Relaxed structures: amorphous Al41Mg27Hf18Si14 oxide

A learned potential made each cell by melting and quenching, and DFT then relaxed it at 0 K.

A cell of the glass, with its volume free (Al16Hf7Mg11O61Si6), relaxed in r2SCAN+rVV10:
101
Lattice="10.6343 0 0 0 10.6343 0 0 0 10.6343" pbc="T T T"
O 1.405 6.905 0.024
O 6.249 5.726 0.352
O 4.596 3.817 0.52
Si 9.663 3.851 0.526
Mg 6.922 0.79 0.627
O 8.017 4.029 0.628
O 3.055 1.764 0.723
O 10.3 5.31 0.825
O 8.604 7.278 0.885
O 5.164 10.449 0.979
O 5.306 7.716 1.132
O 10.195 9.849 1.065
Hf 4.402 5.839 1.351
Mg 1.4 10.472 1.453
O 10.203 2.838 1.684
O 2.652 4.639 1.717
Si 5.493 9.11 1.884
Al 3.347 2.964 1.959
Hf 7.598 5.83 1.973
Hf 1.203 6.082 1.981
O 7.718 1.262 2.266
Hf 9.146 8.545 2.329
O 7.049 9.319 2.359
O 2.975 7.069 2.564
O 5.728 5.174 2.868
O 1.943 9.606 3.039
O 1.989 2.318 3.128
Mg 8.517 2.763 3.066
O 8.76 4.71 3.125
O 0.011 7.349 3.058
Al 0.482 3.168 3.17
O 4.567 9.035 3.204
Al 7.51 0.041 3.446
Si 3.039 8.506 3.424
O 4.317 2.781 3.475
O 0.646 4.88 3.544
O 8.151 7.087 3.498
Al 5.632 3.788 3.997
O 9.009 9.84 3.961
O 10.038 2.445 4.324
O 7.136 3.007 4.375
Hf 9.667 5.962 4.48
Al 2.964 1.936 4.591
O 6.409 0.221 4.694
O 3.633 0.261 4.843
O 2.785 8.242 5.019
Si 5.116 0.03 5.564
O 1.516 1.034 5.611
Al 9.475 9.429 5.606
Al 2.075 9.87 5.645
Al 10.524 1.687 5.784
O 5.539 4.144 5.8
O 8.359 5.029 5.932
Al 7.285 3.611 6.004
O 0.502 9.11 6.015
O 3.136 3.024 6.054
O 0.472 6.037 6.055
Mg 2.38 6.715 6.196
O 8.875 7.841 6.204
O 9.291 0.458 6.282
O 5.086 9.304 6.424
O 4.964 1.254 6.646
Si 4.205 4.06 6.789
O 3.643 5.523 6.903
O 10.442 2.781 7.158
O 7.396 2.495 7.35
Mg 0.022 7.641 7.318
Mg 2.906 1.41 7.372
O 2.643 9.973 7.419
Hf 8.019 6.402 7.479
Mg 0.309 4.694 7.624
Al 8.396 1.057 7.672
Al 4.32 9.724 7.931
O 6.973 0.092 7.993
Al 5.807 1.607 8.185
O 1.959 7.337 8.166
O 4.647 3.321 8.26
O 6.636 5.229 8.384
O 9.711 6.085 8.397
O 7.384 7.762 8.729
Al 0.157 2.145 8.785
O 4.382 0.648 8.948
O 1.839 1.925 8.873
O 9.628 0.811 8.994
O 1.838 4.778 9.009
Mg 1.643 9.148 9.011
O 10.335 8.731 9.113
Al 6.824 9.349 9.055
O 5.128 8.82 9.153
Si 2.297 6.283 9.398
Mg 5.658 6.985 9.542
Mg 3.001 3.249 9.75
O 10.058 3.409 9.688
O 6.511 2.026 9.827
Hf 6.266 3.99 9.933
O 3.829 6.247 9.976
Mg 10.012 6.93 10.15
Al 9.524 9.976 10.055
O 7.808 9.929 10.368
Al 3.774 0.345 10.597
O 2.437 9.887 10.563

A cell of the glass, with its volume free (Al16Hf7Mg10O58Si5), relaxed in r2SCAN+rVV10:
96
Lattice="10.3655 0 0 0 10.3655 0 0 0 10.3655" pbc="T T T"
Hf 8.813 9.153 0.3
O 6.724 5.686 0.418
O 4.28 8.035 0.455
O 6.527 3.127 0.578
O 1.364 6.567 0.985
Al 7.162 1.555 1.097
Mg 10.006 2.872 1.401
Mg 3.343 6.587 1.395
O 7.322 8.589 1.535
O 10.268 9.573 1.455
Hf 4.205 2.243 1.811
Mg 7.962 6.679 1.797
O 5.828 0.756 1.88
Al 6.134 4.633 1.917
O 8.542 1.658 2.102
O 0.949 1.779 2.401
O 0.251 4.451 2.391
O 4.926 5.838 2.419
O 7.776 4.769 2.515
O 2.855 3.67 2.576
Al 6.269 9.554 2.595
Al 0.815 0.062 2.68
O 3.407 0.778 2.67
Al 0.87 6.109 2.69
O 5.281 3.451 2.973
O 9.65 6.841 3.064
O 2.55 6.391 3.261
Al 3.858 4.881 3.494
O 5.093 8.585 3.613
Al 8.696 1.235 3.855
Hf 1.32 3.252 3.883
O 1.948 9.521 3.939
O 7.451 9.93 3.857
Hf 9.037 4.819 4.021
O 7.306 7.006 4.07
Mg 8.801 8.412 4.071
O 10.001 10.324 4.084
O 9.629 2.856 4.177
Al 3.219 0.459 4.33
Mg 3.099 7.834 4.43
Si 5.888 7.51 4.581
O 0.59 5.148 4.691
O 2.092 1.64 4.992
O 3.169 4.341 5.092
O 4.726 6.488 5.084
O 7.608 1.641 5.183
O 4.501 0.466 5.443
Al 0.702 9.526 5.401
Mg 6.381 0.096 5.486
O 8.118 4.567 5.837
O 9.8 8.346 5.829
O 6.224 8.404 6.025
O 2.108 8.468 6.132
O 5.495 3.369 6.341
Mg 1.179 5.045 6.522
Hf 4.361 4.98 6.59
Al 1.613 1.691 6.672
O 0.476 0.331 6.766
Hf 7.362 2.734 6.754
O 0.912 3.211 6.856
Mg 4.488 1.73 6.996
O 2.666 6.168 7.204
Al 8.376 5.378 7.343
O 8.073 7.116 7.431
O 6.306 1.003 7.488
Si 6.505 7.681 7.47
Al 9.629 8.091 7.536
Si 2.276 7.704 7.559
O 5.552 6.412 7.768
O 2.816 1.258 7.852
O 8.855 2.084 7.925
O 10.018 5.376 7.865
O 3.755 3.832 8.125
Al 9.855 0.703 8.209
O 7.382 4.336 8.317
O 0.81 7.598 8.352
O 3.391 8.421 8.466
Mg 10.322 3.345 8.577
O 9.243 9.463 8.588
O 6.499 8.675 8.71
Al 6.323 0.046 8.95
O 0.533 1.533 9.396
Al 2.265 1.19 9.527
O 1.509 4.364 9.493
O 4.746 0.086 9.642
Si 3.099 4.066 9.578
Mg 5.273 6.587 9.826
Hf 0.218 5.948 9.894
Si 3.704 9.225 9.892
Al 7.552 4.312 10.047
O 7.587 0.477 10.121
O 3.2 2.555 10.335
O 9.321 4.188 10.267
O 3.887 5.239 10.332
O 9.071 7.177 10.36
O 2.381 10.024 10.353

A cell of the glass, with its volume free (Al16Hf7Mg11O61Si6), relaxed in r2SCAN+rVV10:
101
Lattice="10.6387 0 0 0 10.6387 0 0 0 10.6387" pbc="T T T"
Mg 0.611 5.805 0.123
O 1.597 3.542 0.151
O 4.625 5.027 0.582
O 10.185 7.425 0.655
O 6.43 9.648 0.699
O 9.33 10.456 0.801
Al 10.586 2.877 0.851
Al 2.867 4.688 0.89
Hf 7.602 0.982 1.034
O 8.759 2.643 0.986
O 7.257 5.093 1.026
O 3.088 8.82 1.122
Al 4.323 2.037 1.402
O 10.148 4.628 1.42
Si 5.829 5.588 1.525
O 5.733 7.21 1.489
O 6.018 2.094 1.787
Al 8.448 4.157 1.791
O 1.864 5.738 1.861
Si 6.386 8.608 1.974
O 0.712 1.721 2.063
O 3.318 3.356 2.063
Al 10.265 0.307 2.236
O 3.362 0.867 2.304
Mg 9.685 8.116 2.441
Al 0.523 5.268 2.791
O 7.747 8.537 2.817
Hf 3.318 9.579 2.792
O 8.77 0.878 2.949
O 5.287 9.224 3.05
O 5.68 5.093 3.092
O 0.273 9.565 3.074
Mg 6.151 3.147 3.547
O 8.278 3.886 3.513
Hf 2.289 2.371 3.589
O 10.387 6.594 3.633
O 0.544 3.798 3.778
O 2.613 8.388 4.362
O 6.684 1.544 4.451
O 4.284 2.489 4.472
O 1.991 0.671 4.598
Al 8.288 1.003 4.564
Mg 6.594 9.18 4.623
Al 9.601 3.675 4.661
Al 5.582 5.805 4.706
Mg 1.071 9.629 4.835
O 3.816 5.914 4.906
O 6.514 7.204 5.16
Al 10.448 6.499 5.372
O 8.264 10.098 5.384
Si 2.991 7.214 5.454
Al 5.419 1.407 5.626
O 9.256 2.155 5.553
O 2.1 3.236 5.724
O 5.227 10.262 5.657
O 5.969 4.439 5.801
Mg 4.059 3.884 5.929
O 9.703 4.975 5.861
O 1.489 6.715 6.015
O 9.246 7.518 6.158
Mg 2.584 1.295 6.37
Al 7.538 7.069 6.558
O 3.927 7.857 6.605
O 0.486 9.466 6.741
O 4.337 1.898 6.987
O 6.797 2.021 7.031
Al 4.422 9.508 7.002
Hf 9.07 9.397 7.088
Al 8.57 1.971 7.232
O 2.811 10.197 7.192
Si 1.843 3.755 7.25
Al 6.848 4.051 7.384
O 7.669 5.665 7.519
O 3.139 4.717 7.561
O 7.228 8.504 7.572
O 0.602 4.597 7.789
Al 9.444 5.019 7.754
O 9.207 0.553 7.914
O 1.862 2.294 7.979
O 8.579 3.51 7.978
Si 1.585 9.485 7.992
Mg 1.788 6.24 8.088
O 5.203 10.154 8.488
O 1.936 8.075 8.642
Hf 5.473 1.722 8.745
O 5.645 3.795 8.657
O 9.676 8.825 8.999
O 9.937 6.174 9.102
Mg 4.452 5.311 9.188
O 1.294 10.491 9.242
O 4.863 7.317 9.339
Hf 6.258 8.624 9.45
Mg 9.971 0.076 9.662
O 7.063 1.171 9.789
Hf 1.906 1.725 9.832
Si 9.343 7.509 9.912
O 2.496 5.834 9.983
O 10.609 1.866 10.057
O 7.759 7.511 10.121
Mg 3.102 7.713 10.225
O 3.989 1.836 10.277

A cell of the glass, with its volume free (Al16Hf7Mg10O58Si5), relaxed in r2SCAN+rVV10:
96
Lattice="10.3876 0 0 0 10.3876 0 0 0 10.3876" pbc="T T T"
Mg 4.41 0.706 0.017
Al 6.956 8.736 0.11
O 10.329 8.234 0.52
Al 2.314 3.357 0.56
Hf 4.816 5.572 0.667
O 5.543 7.557 0.71
Hf 9.796 10.312 0.74
Hf 7.169 2.984 1.006
O 9.033 4.166 0.95
Mg 7.835 5.827 1.021
O 2.939 1.786 1.059
O 3.746 9.863 1.588
O 8.651 1.404 1.667
O 1.311 4.201 1.698
O 7.058 9.375 1.905
O 1.069 0.181 2.145
Si 2.663 0.567 2.135
O 6.254 4.871 2.097
Al 10.121 7.776 2.16
O 8.639 6.893 2.429
Mg 5.14 8.817 2.449
Mg 10.053 3.452 2.546
O 3.86 5.804 2.509
O 6.336 2.054 2.575
O 9.43 9.328 2.692
Al 7.317 0.597 2.898
Mg 1.976 5.57 2.933
O 1.071 7.409 3.237
Al 7.748 8.169 3.305
Al 10.191 0.356 3.618
O 3.125 1.045 3.599
Mg 4.729 2.154 3.624
O 6.105 7.481 3.569
O 0.3 2.022 3.853
Hf 5.37 5.68 3.857
O 5.88 10.171 3.9
O 8.464 0.526 4.35
O 9.667 4.299 4.326
O 1.814 4.608 4.604
O 4.56 3.821 4.654
Si 1.149 8.117 4.749
O 6.879 4.73 4.795
O 0.602 9.698 4.852
Al 0.643 3.286 5.037
O 8.344 8.238 5.004
O 2.71 8.347 5.105
O 5.859 1.883 5.294
Si 5.599 0.304 5.4
Mg 2.366 0.399 5.37
Al 3.08 3.949 5.535
Al 8.46 4.624 5.476
O 2.245 2.379 5.775
O 4.401 6.133 5.802
O 0.397 7.159 5.774
Al 6.15 3.482 5.856
O 4.153 0.103 6.015
Hf 8.507 10.015 6.235
Al 9.133 7.257 6.266
O 7.947 3.155 6.388
Al 3.636 7.638 6.375
O 6.605 10.207 6.599
O 0.136 3.17 6.803
O 8.398 5.792 6.794
O 3.067 4.152 7.306
O 1.637 0.383 7.351
Si 9.099 2.659 7.443
O 5.67 4.195 7.404
O 4.756 8.407 7.432
O 9.111 1.055 7.452
Al 4.271 5.437 7.515
O 8.935 8.453 7.527
Hf 2.123 2.381 7.85
O 2.845 6.762 7.759
Mg 4.845 10.336 7.857
O 3.893 1.713 8.544
Mg 7.099 5.577 8.463
O 0.85 8.384 8.616
Si 1.538 9.872 8.708
O 8.889 3.417 8.853
O 5.13 6.159 8.895
Mg 5.186 3.181 9.075
Al 1.639 6.797 9.096
O 3.057 9.638 9.222
O 0.125 5.93 9.335
Al 9.394 8.019 9.286
Hf 4.311 8.008 9.367
O 1.212 3.271 9.53
O 5.631 9.613 9.634
O 0.721 0.434 9.739
Al 10.104 4.272 9.84
O 7.871 7.127 9.818
O 8.448 9.572 9.892
O 6.564 4.565 10.135
O 6.055 1.91 10.247
O 3.806 4.029 10.323
O 2.916 6.818 10.351

A cell of the glass, with its volume free (Al16Hf7Mg11O59Si5), relaxed in r2SCAN+rVV10:
98
Lattice="10.3146 0 0 0 10.3146 0 0 0 10.3146" pbc="T T T"
O 2.125 7.969 0.001
O 1.108 0.257 0.315
O 6.823 3.954 0.274
Si 2.263 1.447 0.39
Al 0.61 7.11 0.405
O 1.484 2.877 0.475
O 1.137 5.479 0.519
O 8.138 6.588 0.457
O 8.705 1.611 0.813
O 4.865 9.254 0.751
Hf 5.083 5.162 0.951
Al 6.267 2.379 1.177
Mg 9.606 10.024 1.32
O 9.195 4.557 1.467
Mg 3.414 8.097 1.466
O 3.287 1.262 1.589
O 10.055 7.928 1.725
Al 8.924 2.898 1.949
Si 5.748 9.592 2.038
O 4.986 3.334 2.056
Mg 0.988 4.326 2.15
O 3.807 6.27 2.067
O 6.164 0.827 2.257
O 7.113 8.722 2.308
Hf 8.537 6.298 2.417
O 6.607 5.708 2.519
O 7.383 2.772 2.815
Al 3.649 2.341 2.947
O 10.251 2.705 3.053
O 10.25 10.157 3.107
O 2.636 3.857 3.208
O 2.406 8.573 3.246
O 0.951 6.194 3.312
O 4.821 9.221 3.337
Hf 0.428 8.239 3.799
Al 0.658 1.243 3.858
Hf 2.895 5.752 3.887
O 2.398 1.468 3.999
Al 6.722 1.456 3.952
O 8.586 4.927 4.002
Hf 6.559 4.383 4.084
O 8.754 7.61 4.093
Al 7.366 8.714 4.077
O 4.969 1.925 4.308
Si 3.603 8.842 4.341
O 4.801 5.174 4.58
O 7.438 0.033 4.678
Mg 9.369 3.353 4.904
O 3.775 7.366 4.991
Mg 2.087 3.074 5.181
O 7.312 2.689 5.33
O 6.325 8.079 5.323
O 0.344 1.987 5.466
O 0.642 9.43 5.473
O 2.296 4.913 5.645
Al 5.365 6.623 5.58
O 3.458 9.866 5.557
Al 4.269 1.08 5.72
Mg 8.821 6.022 5.712
O 6.882 5.518 5.795
O 0.295 6.894 5.996
Mg 1.481 0.657 6.51
O 9.914 4.474 6.462
O 3.071 2.026 6.583
Mg 6.928 9.477 6.604
O 5.659 0.738 6.814
Al 1.151 5.455 6.842
Al 0.066 8.415 6.783
Al 6.649 2.202 6.949
O 8.673 8.552 7.167
O 5.051 6.565 7.348
O 5.438 3.368 7.507
Mg 9.806 2.877 7.637
Mg 6.3 5.076 7.629
O 2.089 6.628 7.903
O 8.025 1.893 7.976
O 1.264 9.153 8.027
O 0.476 1.302 8.084
O 1.724 4.059 8.141
Hf 3.55 3.145 8.321
O 7.804 5.835 8.475
O 3.808 8.612 8.535
O 6.324 8.693 8.493
Si 5.107 7.58 8.599
Si 2.276 7.978 8.683
Hf 8.21 7.717 9.038
Al 0.298 10.289 9.093
O 10.142 7.452 9.191
O 3.244 1.378 9.336
O 9.571 3.946 9.291
Mg 4.85 0.043 9.403
Al 7.957 1.167 9.583
O 8.913 9.887 9.641
Al 0.927 4.171 9.719
O 4.017 4.223 9.872
O 5.269 6.709 9.93
O 6.25 1.289 10.013
Al 8.28 4.884 10.046

A cell of the glass, with its volume free (Al16Hf7Mg10O60Si6), relaxed in r2SCAN+rVV10:
99
Lattice="10.4412 0 0 0 10.4412 0 0 0 10.4412" pbc="T T T"
Hf 7.656 5.144 0.456
Al 4.429 6.67 0.563
Si 1.298 8.141 0.588
O 2.515 2.678 0.781
O 8.022 7.204 0.809
O 4.48 8.386 0.754
Hf 0.488 3.1 0.896
Al 2.302 0.896 1.006
O 1.64 9.624 1.149
O 7.386 2.015 1.165
O 7.053 9.664 1.376
Al 3.375 4.131 1.484
O 9.521 4.396 1.464
O 1.676 7.108 1.754
Si 7.967 8.385 1.907
O 3.763 0.588 2.047
O 4.646 3.171 2.229
O 4.247 5.846 2.155
O 9.443 8.949 2.232
Al 7.211 0.752 2.287
O 0.908 1.431 2.266
O 1.781 4.354 2.417
Mg 3.319 9.114 2.35
O 7.43 4.952 2.486
Si 4.452 1.768 2.985
Al 1.397 5.985 3.045
Al 9.139 4.646 3.254
O 7.222 7.768 3.252
Hf 10.431 10.312 3.296
O 8.429 0.646 3.543
O 5.926 1.168 3.496
Si 4.138 6.541 3.613
O 1.567 9.174 3.644
Mg 1.55 2.791 3.748
Al 6.963 6.076 3.681
O 10.218 6.073 3.708
O 4.346 8.131 3.652
O 10.109 3.374 4.032
O 3.358 1.997 4.172
O 2.759 5.998 4.271
O 5.432 6.026 4.487
O 8.103 5.406 4.823
Mg 6.028 8.482 4.785
Al 7.395 1.12 4.993
O 0.861 1.087 5.097
O 9.876 8.981 5.288
O 7.798 2.805 5.394
Hf 1.492 8.923 5.626
O 3.139 10.046 5.613
Al 2.638 1.311 5.655
Hf 9.509 6.727 5.658
O 6.571 10.179 5.804
Hf 9.811 2.581 5.873
O 1.109 7.006 5.865
O 7.662 7.721 6.007
O 8.852 0.817 6.102
O 2.025 3.186 6.077
O 5.066 3.874 6.138
Mg 6.904 4.32 6.108
Mg 1.633 5.211 6.311
Mg 4.658 5.881 6.325
O 5.038 7.904 6.506
O 9.999 4.787 6.575
Mg 4.752 9.945 6.685
Hf 8.562 9.484 6.914
Al 3.667 3.351 6.958
O 3.801 1.513 7.065
Al 6.499 7.441 7.365
O 3.269 5.175 7.462
O 6.325 5.716 7.495
O 9.64 7.668 7.603
O 1.671 8.998 7.689
O 9.708 2.697 7.978
Al 10.13 4.6 8.417
O 1.089 5.868 8.358
O 9.713 10.342 8.351
Al 0.815 7.608 8.466
O 7.184 8.578 8.539
O 4.448 9.851 8.574
O 3.754 3.247 8.8
Al 3.961 1.411 8.907
Si 9.366 1.36 8.932
Mg 5.304 4.698 8.914
O 7.728 1.323 9.041
Al 2.431 4.74 9.04
Al 2.815 9.424 8.974
O 8.854 5.432 9.311
Mg 8.683 7.502 9.403
O 0.932 3.874 9.555
O 2.556 0.603 9.676
O 6.703 3.64 9.771
O 2.36 7.889 9.754
O 5.379 1.265 9.998
Si 6.773 2.068 10.128
O 10.438 7.953 10.092
Mg 5.745 9.481 10.087
O 5.892 6.016 10.294
O 10.005 1.64 10.379
O 3.376 5.265 10.433
